Relaxed structures from a DFT study of a free-standing (100) film of 6 cation layers cut from β (C2/m) Ga2O3; indexed on a 12.2 × 3.0 × 5.8 Å cell, 2×1 cell, with 1 × (3 O replaced by 2 N) on each face per 35 Å² cell

They can include metastable forms, forms that only their symmetry keeps from distorting, and reference structures, such as a clean host or a free molecule. Many lattices were held, and may come from another functional. Learned potentials proposed many of the starting structures, and made any amorphous part.

A film (24 Ga, 4 N and 30 O atoms), relaxed in r2SCAN+rVV10:
58
Lattice="6.0842 0 0 0 5.8131 0 0 0 30.4" pbc="T T F"
N 4.585 1.752 6.993
N 1.543 3.8 7.129
O 4.586 4.376 7.252
Ga 3.236 3.017 7.366
Ga 5.934 3.016 7.366
Ga 4.585 0.226 8.021
Ga 1.542 5.079 8.471
O 0.045 0.076 9.154
O 3.04 0.076 9.154
O 0.013 2.896 9.357
O 3.071 2.895 9.357
Ga 1.542 2.809 10.364
Ga 4.584 2.914 10.384
O 1.542 4.516 11.099
Ga 0.006 5.724 11.11
Ga 3.078 5.724 11.11
O 1.541 1.258 11.34
O 4.583 1.29 11.315
O 4.584 4.521 11.262
O 0.025 0.104 13.141
O 3.054 0.104 13.141
O 0.022 2.714 13.218
O 3.054 2.714 13.218
Ga 1.538 1.487 13.328
Ga 4.58 1.496 13.314
Ga 0.017 4.322 14.107
Ga 3.058 4.322 14.107
O 4.58 4.359 15.144
O 4.579 1.374 15.245
O 1.538 4.358 15.152
O 1.537 1.374 15.253
Ga 0.015 1.41 16.289
Ga 3.058 1.41 16.29
Ga 1.536 4.235 17.083
Ga 4.579 4.246 17.069
O 0.011 3.018 17.179
O 3.063 3.018 17.179
O 0.01 5.628 17.257
O 3.066 5.628 17.257
O 1.539 1.208 19.137
O 1.538 4.439 19.082
O 4.581 4.471 19.058
Ga 0.032 0.005 19.288
Ga 3.045 0.004 19.288
O 4.581 1.212 19.302
Ga 1.539 2.816 20.015
Ga 4.581 2.919 20.036
O 0.026 2.833 21.042
O 3.052 2.832 21.042
O 3.083 5.65 21.245
O 6.079 5.651 21.245
Ga 4.581 0.646 21.927
Ga 1.539 5.499 22.379
Ga 0.191 2.707 23.034
Ga 2.889 2.708 23.034
O 1.54 1.349 23.148
N 4.582 1.924 23.27
N 1.54 3.973 23.407

A film (24 Ga, 4 N and 30 O atoms), relaxed in r2SCAN+rVV10:
58
Lattice="6.0842 0 0 0 5.8131 0 0 0 30.6" pbc="T T F"
O 3.058 4.707 7.02
N 4.604 1.854 7.138
O 1.541 1.861 7.313
Ga 3.111 2.866 7.507
Ga 6.059 2.911 7.639
Ga 4.512 0.045 7.721
N 0.034 4.841 7.85
Ga 1.667 5.775 7.858
O 3.041 0.217 9.2
O 3.039 3.038 9.481
O 0.018 2.502 9.554
Ga 1.527 2.881 10.493
Ga 4.572 2.875 10.466
Ga 3.045 5.748 11.055
O 1.484 4.558 11.27
O 4.607 4.553 11.255
O 1.516 1.281 11.488
O 4.573 1.282 11.478
Ga 0 5.726 11.46
O 3.047 0.125 13.282
O 0.001 0.095 13.373
O 0.003 2.71 13.396
O 3.044 2.754 13.362
Ga 1.553 1.504 13.48
Ga 4.537 1.506 13.479
Ga 0.004 4.292 14.328
Ga 3.043 4.364 14.258
O 1.539 4.365 15.333
O 4.55 4.365 15.325
O 1.531 1.39 15.414
O 4.558 1.392 15.414
Ga 0.003 1.419 16.447
Ga 3.043 1.426 16.466
Ga 4.562 4.256 17.248
O 6.083 3.029 17.338
Ga 1.527 4.248 17.262
O 3.049 3.026 17.37
O 3.051 5.642 17.434
O 6.081 5.641 17.425
O 4.569 4.483 19.232
O 1.523 1.22 19.312
O 1.521 4.452 19.257
Ga 0.017 0.018 19.46
Ga 3.031 0.019 19.463
O 4.567 1.225 19.478
Ga 1.524 2.828 20.189
Ga 4.566 2.932 20.212
O 0.012 2.845 21.217
O 3.036 2.845 21.216
O 3.069 5.662 21.418
O 6.064 5.662 21.418
Ga 4.567 0.657 22.101
Ga 1.524 5.511 22.551
Ga 0.176 2.72 23.208
Ga 2.874 2.72 23.208
O 1.525 1.36 23.322
N 4.567 1.936 23.443
N 1.525 3.985 23.58

A film (24 Ga, 4 N and 30 O atoms), relaxed in r2SCAN+rVV10:
58
Lattice="6.0842 0 0 0 5.8131 0 0 0 30.7" pbc="T T F"
O 6.071 4.712 6.999
N 4.525 1.858 7.114
O 1.504 1.864 7.289
Ga 6.019 2.87 7.484
Ga 3.07 2.915 7.615
Ga 4.617 0.049 7.699
N 3.011 4.845 7.827
Ga 1.378 5.779 7.836
O 0.004 0.221 9.181
O 3.025 2.504 9.53
O 0.005 3.041 9.458
Ga 4.556 2.878 10.44
Ga 1.517 2.883 10.469
Ga 6.082 5.747 11.036
O 1.56 4.559 11.249
O 4.52 4.554 11.232
Ga 3.043 5.726 11.444
O 1.531 1.284 11.467
O 4.551 1.285 11.455
O 6.08 0.127 13.253
O 6.083 2.764 13.323
O 3.044 0.098 13.358
Ga 4.595 1.514 13.449
O 3.041 2.715 13.391
Ga 1.486 1.512 13.453
Ga 6.082 4.366 14.232
Ga 3.042 4.301 14.325
O 1.495 4.365 15.314
O 4.586 4.363 15.316
O 1.496 1.398 15.384
O 4.586 1.4 15.383
Ga 3.042 1.461 16.374
Ga 6.082 1.396 16.467
Ga 4.595 4.249 17.25
Ga 1.486 4.251 17.246
O 3.04 3.047 17.308
O 3.043 5.664 17.341
O 6.083 2.998 17.376
O 6.079 5.635 17.446
O 1.53 4.478 19.233
O 4.55 4.477 19.244
Ga 3.041 0.036 19.255
O 1.558 1.203 19.45
O 4.518 1.208 19.467
Ga 6.08 0.014 19.664
Ga 1.515 2.879 20.229
Ga 4.554 2.884 20.258
O 0.003 2.721 21.241
O 3.023 3.257 21.169
O 0.002 5.543 21.519
N 3.008 0.918 22.875
Ga 1.375 5.797 22.864
Ga 4.614 5.714 23.001
Ga 3.067 2.848 23.084
Ga 6.016 2.893 23.215
O 1.502 3.899 23.41
N 4.522 3.905 23.585
O 6.068 1.051 23.701
